Relaxed structures from a DFT study of the reaction SiH3Cl(g) → SiH2Cl* + H* (dissociative adsorption; SiH2Cl goes to the Ge atom and H to the Si atom) at the two atoms of one dimer (bare Si and bare Ge) on otherwise H-covered Si(001)-2×1

They can include metastable forms and reference structures, such as a clean host or a free molecule. Learned potentials proposed many of the starting structures, and made any amorphous part.

A slab (ClGeH49Si112), relaxed in r2SCAN+rVV10 with the first 64 atoms held:
163
Lattice="15.3748 0 0 0 15.3748 0 0 0 27.5" pbc="T T F"
H 1.922 0.789 6
H 5.766 0.789 6
H 9.609 0.789 6
H 13.453 0.789 6
H 1.922 3.055 6
H 5.766 3.055 6
H 9.609 3.055 6
H 13.453 3.055 6
H 1.922 4.633 6
H 5.766 4.633 6
H 9.609 4.633 6
H 13.453 4.633 6
H 1.922 6.899 6
H 5.766 6.899 6
H 9.609 6.899 6
H 13.453 6.899 6
H 1.922 8.476 6
H 5.766 8.476 6
H 9.609 8.476 6
H 13.453 8.476 6
H 1.922 10.742 6
H 5.766 10.742 6
H 9.609 10.742 6
H 13.453 10.742 6
H 1.922 12.32 6
H 5.766 12.32 6
H 9.609 12.32 6
H 13.453 12.32 6
H 1.922 14.586 6
H 5.766 14.586 6
H 9.609 14.586 6
H 13.453 14.586 6
Si 1.922 1.922 6.968
Si 5.766 1.922 6.968
Si 9.609 1.922 6.968
Si 13.453 1.922 6.968
Si 1.922 5.766 6.968
Si 5.766 5.766 6.968
Si 9.609 5.766 6.968
Si 13.453 5.766 6.968
Si 1.922 9.609 6.968
Si 5.766 9.609 6.968
Si 9.609 9.609 6.968
Si 13.453 9.609 6.968
Si 1.922 13.453 6.968
Si 5.766 13.453 6.968
Si 9.609 13.453 6.968
Si 13.453 13.453 6.968
Si 0 1.922 8.327
Si 3.844 1.922 8.327
Si 7.687 1.922 8.327
Si 11.531 1.922 8.327
Si 0 5.766 8.327
Si 3.844 5.766 8.327
Si 7.687 5.766 8.327
Si 11.531 5.766 8.327
Si 0 9.609 8.327
Si 3.844 9.609 8.327
Si 7.687 9.609 8.327
Si 11.531 9.609 8.327
Si 0 13.453 8.327
Si 3.844 13.453 8.327
Si 7.687 13.453 8.327
Si 11.531 13.453 8.327
Si 3.878 0 9.686
Si 7.656 0 9.684
Si 11.566 0 9.684
Si 15.345 0 9.682
Si 3.871 3.843 9.683
Si 7.649 3.842 9.679
Si 11.564 3.845 9.686
Si 15.337 3.845 9.686
Si 3.874 7.687 9.683
Si 7.661 7.687 9.686
Si 11.572 7.687 9.686
Si 15.34 7.687 9.686
Si 3.872 11.532 9.682
Si 7.651 11.532 9.68
Si 11.564 11.53 9.686
Si 15.338 11.53 9.685
Si 9.601 3.839 10.95
Si 1.923 0.001 10.959
Si 9.611 -0.001 10.957
Si 1.918 3.845 10.959
Si 1.921 7.687 10.96
Si 9.617 7.687 10.963
Si 1.919 11.532 10.957
Si 9.603 11.534 10.952
Si 5.769 0 11.128
Si 13.458 0.001 11.123
Si 5.762 3.837 11.119
Si 13.451 3.851 11.135
Si 5.769 7.687 11.119
Si 13.458 7.687 11.136
Si 5.763 11.538 11.119
Si 13.452 11.525 11.134
Si 1.923 1.923 12.274
Si 9.613 1.921 12.271
Si 1.917 5.765 12.277
Si 9.644 5.76 12.276
Si 1.922 9.61 12.273
Si 9.647 9.611 12.279
Si 1.923 13.453 12.274
Si 9.614 13.452 12.272
Si 5.767 1.923 12.531
Si 13.458 1.922 12.525
Si 5.753 5.762 12.512
Si 13.445 5.77 12.548
Si 5.756 9.612 12.511
Si 13.446 9.606 12.544
Si 5.768 13.452 12.531
Si 13.458 13.454 12.524
Si 0.112 1.924 13.769
Si 3.734 1.923 13.768
Si 7.802 1.922 13.768
Si 11.428 1.922 13.761
Si 7.777 5.723 13.757
Si 0.11 5.768 13.779
Si 3.734 5.761 13.766
Si 11.42 5.812 13.803
Si 0.112 9.608 13.77
Si 3.736 9.614 13.764
Si 11.425 9.564 13.807
Si 7.779 9.651 13.759
Si 0.112 13.453 13.769
Si 3.736 13.454 13.768
Si 7.804 13.451 13.768
Si 11.429 13.454 13.762
Si 8.735 7.686 14.554
Si 0.719 0.001 14.988
Si 3.127 0.001 14.988
Si 8.414 0 14.988
Si 10.822 0.001 14.982
Si 0.717 3.844 14.996
Si 3.126 3.843 14.991
Si 8.445 3.832 14.994
Si 10.85 3.851 14.978
Si 0.74 7.691 14.988
Si 3.144 7.689 14.982
Si 0.72 11.531 14.988
Si 3.128 11.533 14.988
Si 8.447 11.542 14.995
Si 10.853 11.524 14.98
Ge 11 7.688 15.328
H 13.441 5.933 16.296
H 0.184 0 16.381
H 3.665 0.001 16.38
H 7.878 -0.001 16.381
H 11.358 0.002 16.375
H 0.183 3.835 16.389
H 3.67 3.845 16.381
H 11.361 3.82 16.38
H 7.891 3.858 16.379
H 0.243 7.706 16.393
H 3.684 7.69 16.373
H 0.187 11.531 16.383
H 3.668 11.53 16.38
H 7.893 11.516 16.38
H 11.367 11.547 16.381
Si 13.208 6.487 17.65
H 13.319 7.959 17.659
H 11.913 6.034 18.196
Cl 14.704 5.738 18.865

A slab (ClGeH49Si112), relaxed in r2SCAN+rVV10 with the first 64 atoms held:
163
Lattice="15.3748 0 0 0 15.3748 0 0 0 27.5" pbc="T T F"
H 1.922 0.789 6
H 5.766 0.789 6
H 9.609 0.789 6
H 13.453 0.789 6
H 1.922 3.055 6
H 5.766 3.055 6
H 9.609 3.055 6
H 13.453 3.055 6
H 1.922 4.633 6
H 5.766 4.633 6
H 9.609 4.633 6
H 13.453 4.633 6
H 1.922 6.899 6
H 5.766 6.899 6
H 9.609 6.899 6
H 13.453 6.899 6
H 1.922 8.476 6
H 5.766 8.476 6
H 9.609 8.476 6
H 13.453 8.476 6
H 1.922 10.742 6
H 5.766 10.742 6
H 9.609 10.742 6
H 13.453 10.742 6
H 1.922 12.32 6
H 5.766 12.32 6
H 9.609 12.32 6
H 13.453 12.32 6
H 1.922 14.586 6
H 5.766 14.586 6
H 9.609 14.586 6
H 13.453 14.586 6
Si 1.922 1.922 6.968
Si 5.766 1.922 6.968
Si 9.609 1.922 6.968
Si 13.453 1.922 6.968
Si 1.922 5.766 6.968
Si 5.766 5.766 6.968
Si 9.609 5.766 6.968
Si 13.453 5.766 6.968
Si 1.922 9.609 6.968
Si 5.766 9.609 6.968
Si 9.609 9.609 6.968
Si 13.453 9.609 6.968
Si 1.922 13.453 6.968
Si 5.766 13.453 6.968
Si 9.609 13.453 6.968
Si 13.453 13.453 6.968
Si 0 1.922 8.327
Si 3.844 1.922 8.327
Si 7.687 1.922 8.327
Si 11.531 1.922 8.327
Si 0 5.766 8.327
Si 3.844 5.766 8.327
Si 7.687 5.766 8.327
Si 11.531 5.766 8.327
Si 0 9.609 8.327
Si 3.844 9.609 8.327
Si 7.687 9.609 8.327
Si 11.531 9.609 8.327
Si 0 13.453 8.327
Si 3.844 13.453 8.327
Si 7.687 13.453 8.327
Si 11.531 13.453 8.327
Si 3.878 0 9.685
Si 7.656 0 9.684
Si 11.565 0 9.684
Si 15.343 0 9.683
Si 3.874 3.843 9.683
Si 7.653 3.843 9.682
Si 11.564 3.844 9.685
Si 15.337 3.844 9.686
Si 3.874 7.687 9.683
Si 7.661 7.687 9.684
Si 11.57 7.687 9.684
Si 15.339 7.688 9.685
Si 3.873 11.531 9.683
Si 7.654 11.531 9.682
Si 11.565 11.531 9.684
Si 15.338 11.53 9.686
Si 1.922 0 10.958
Si 9.61 0.001 10.958
Si 1.919 3.844 10.958
Si 9.606 3.843 10.956
Si 1.921 7.687 10.958
Si 9.616 7.687 10.959
Si 1.919 11.53 10.958
Si 9.608 11.532 10.955
Si 5.768 0.001 11.127
Si 13.455 0 11.124
Si 5.764 3.84 11.122
Si 13.45 3.85 11.132
Si 5.768 7.687 11.118
Si 13.455 7.687 11.133
Si 5.764 11.534 11.121
Si 13.45 11.524 11.133
Si 1.922 1.922 12.274
Si 9.613 1.923 12.274
Si 1.919 5.766 12.274
Si 9.646 5.766 12.276
Si 1.919 9.609 12.275
Si 9.65 9.61 12.275
Si 1.922 13.452 12.274
Si 9.614 13.453 12.271
Si 5.768 1.923 12.531
Si 13.454 1.921 12.524
Si 5.758 5.767 12.517
Si 13.436 5.769 12.541
Si 5.758 9.608 12.517
Si 13.435 9.605 12.542
Si 5.767 13.452 12.529
Si 13.454 13.452 12.524
Si 7.794 5.737 13.747
Si 7.796 9.636 13.741
Si 0.109 1.922 13.766
Si 3.735 1.922 13.767
Si 7.802 1.926 13.77
Si 11.426 1.923 13.766
Si 0.103 5.767 13.765
Si 3.733 5.765 13.767
Si 11.418 5.825 13.806
Si 11.418 9.544 13.81
Si 0.104 9.607 13.766
Si 3.734 9.609 13.768
Si 0.109 13.452 13.767
Si 3.735 13.453 13.767
Si 7.801 13.453 13.765
Si 11.426 13.451 13.765
Si 8.676 7.687 14.692
Si 0.718 0 14.985
Si 3.126 0 14.986
Si 8.412 0 14.987
Si 10.82 0 14.983
Si 0.716 3.846 14.984
Si 3.124 3.843 14.986
Si 8.44 3.843 14.989
Si 10.848 3.86 14.973
Si 0.717 7.687 14.986
Si 3.125 7.687 14.985
Si 0.717 11.528 14.985
Si 3.126 11.531 14.987
Si 8.436 11.534 14.98
Si 10.845 11.514 14.97
Ge 11.03 7.681 15.368
H 0.185 0 16.38
H 3.662 0 16.38
H 11.352 -0.001 16.378
H 0.184 3.843 16.38
H 3.66 3.844 16.38
H 11.359 3.838 16.377
H 7.888 3.865 16.377
H 0.189 7.686 16.383
H 3.661 7.686 16.38
H 0.185 11.53 16.381
H 3.663 11.529 16.381
H 7.878 11.516 16.368
H 11.353 11.541 16.377
H 7.877 15.372 16.381
Cl 7.429 7.7 16.972
H 9.518 9.637 17.553
Si 8.865 8.532 18.273
H 9.782 7.451 18.665
H 8.049 9.009 19.409

A slab (ClGeH49Si112), relaxed in r2SCAN+rVV10 with the first 64 atoms held:
163
Lattice="15.3748 0 0 0 15.3748 0 0 0 27.5" pbc="T T F"
H 1.922 0.789 6
H 5.766 0.789 6
H 9.609 0.789 6
H 13.453 0.789 6
H 1.922 3.055 6
H 5.766 3.055 6
H 9.609 3.055 6
H 13.453 3.055 6
H 1.922 4.633 6
H 5.766 4.633 6
H 9.609 4.633 6
H 13.453 4.633 6
H 1.922 6.899 6
H 5.766 6.899 6
H 9.609 6.899 6
H 13.453 6.899 6
H 1.922 8.476 6
H 5.766 8.476 6
H 9.609 8.476 6
H 13.453 8.476 6
H 1.922 10.742 6
H 5.766 10.742 6
H 9.609 10.742 6
H 13.453 10.742 6
H 1.922 12.32 6
H 5.766 12.32 6
H 9.609 12.32 6
H 13.453 12.32 6
H 1.922 14.586 6
H 5.766 14.586 6
H 9.609 14.586 6
H 13.453 14.586 6
Si 1.922 1.922 6.968
Si 5.766 1.922 6.968
Si 9.609 1.922 6.968
Si 13.453 1.922 6.968
Si 1.922 5.766 6.968
Si 5.766 5.766 6.968
Si 9.609 5.766 6.968
Si 13.453 5.766 6.968
Si 1.922 9.609 6.968
Si 5.766 9.609 6.968
Si 9.609 9.609 6.968
Si 13.453 9.609 6.968
Si 1.922 13.453 6.968
Si 5.766 13.453 6.968
Si 9.609 13.453 6.968
Si 13.453 13.453 6.968
Si 0 1.922 8.327
Si 3.844 1.922 8.327
Si 7.687 1.922 8.327
Si 11.531 1.922 8.327
Si 0 5.766 8.327
Si 3.844 5.766 8.327
Si 7.687 5.766 8.327
Si 11.531 5.766 8.327
Si 0 9.609 8.327
Si 3.844 9.609 8.327
Si 7.687 9.609 8.327
Si 11.531 9.609 8.327
Si 0 13.453 8.327
Si 3.844 13.453 8.327
Si 7.687 13.453 8.327
Si 11.531 13.453 8.327
Si 3.878 0 9.685
Si 7.656 0 9.685
Si 11.565 0 9.684
Si 15.343 0 9.683
Si 3.873 3.843 9.683
Si 7.653 3.843 9.681
Si 11.567 3.843 9.683
Si 15.338 3.845 9.686
Si 3.874 7.687 9.683
Si 7.661 7.687 9.685
Si 11.57 7.687 9.685
Si 15.339 7.687 9.685
Si 3.873 11.531 9.683
Si 7.652 11.532 9.681
Si 11.566 11.531 9.684
Si 15.338 11.53 9.686
Si 9.608 3.838 10.95
Si 1.922 0 10.958
Si 9.61 0 10.96
Si 1.919 3.844 10.958
Si 1.92 7.687 10.959
Si 9.616 7.688 10.96
Si 1.919 11.53 10.959
Si 9.607 11.536 10.951
Si 5.768 0 11.128
Si 13.455 0 11.124
Si 5.764 3.839 11.121
Si 13.451 3.85 11.133
Si 5.768 7.687 11.118
Si 13.455 7.687 11.134
Si 5.764 11.535 11.122
Si 13.451 11.525 11.133
Si 1.922 1.922 12.274
Si 9.613 1.923 12.274
Si 1.919 5.766 12.275
Si 9.648 5.758 12.268
Si 1.919 9.609 12.275
Si 9.646 9.616 12.271
Si 1.922 13.453 12.274
Si 9.614 13.453 12.274
Si 5.766 1.923 12.53
Si 13.454 1.922 12.525
Si 5.755 5.766 12.516
Si 13.437 5.769 12.542
Si 5.755 9.609 12.518
Si 13.438 9.606 12.541
Si 5.767 13.452 12.531
Si 13.454 13.453 12.525
Si 7.796 5.727 13.736
Si 7.795 9.65 13.741
Si 0.109 1.922 13.767
Si 3.734 1.922 13.767
Si 7.8 1.923 13.768
Si 11.426 1.924 13.768
Si 0.104 5.768 13.767
Si 3.732 5.765 13.769
Si 11.416 5.821 13.804
Si 0.105 9.607 13.768
Si 3.732 9.61 13.77
Si 11.416 9.557 13.803
Si 0.109 13.452 13.768
Si 3.734 13.453 13.768
Si 7.801 13.453 13.77
Si 11.427 13.453 13.767
Si 8.675 7.687 14.665
Si 0.718 0 14.986
Si 3.126 0 14.987
Si 8.412 0.001 14.989
Si 10.821 0.001 14.985
Si 0.716 3.846 14.986
Si 3.124 3.842 14.988
Si 8.437 3.839 14.988
Si 10.845 3.86 14.976
Si 0.718 7.687 14.989
Si 3.128 7.687 14.989
Si 0.716 11.529 14.986
Si 3.124 11.532 14.988
Si 8.44 11.538 14.992
Si 10.847 11.518 14.976
Ge 11.031 7.691 15.348
H 7.782 7.714 16.221
H 0.184 0 16.381
H 3.662 0.001 16.381
H 7.876 0.002 16.382
H 11.353 0.001 16.379
H 0.184 3.842 16.381
H 3.662 3.842 16.381
H 11.352 3.843 16.382
H 7.881 3.867 16.376
H 0.188 7.686 16.385
H 3.67 7.687 16.381
H 0.183 11.531 16.381
H 3.662 11.53 16.381
H 7.886 11.511 16.379
H 11.357 11.534 16.381
H 9.21 6.156 17.492
Si 8.493 7.436 17.572
H 9.274 8.628 17.928
Cl 6.883 7.24 18.826
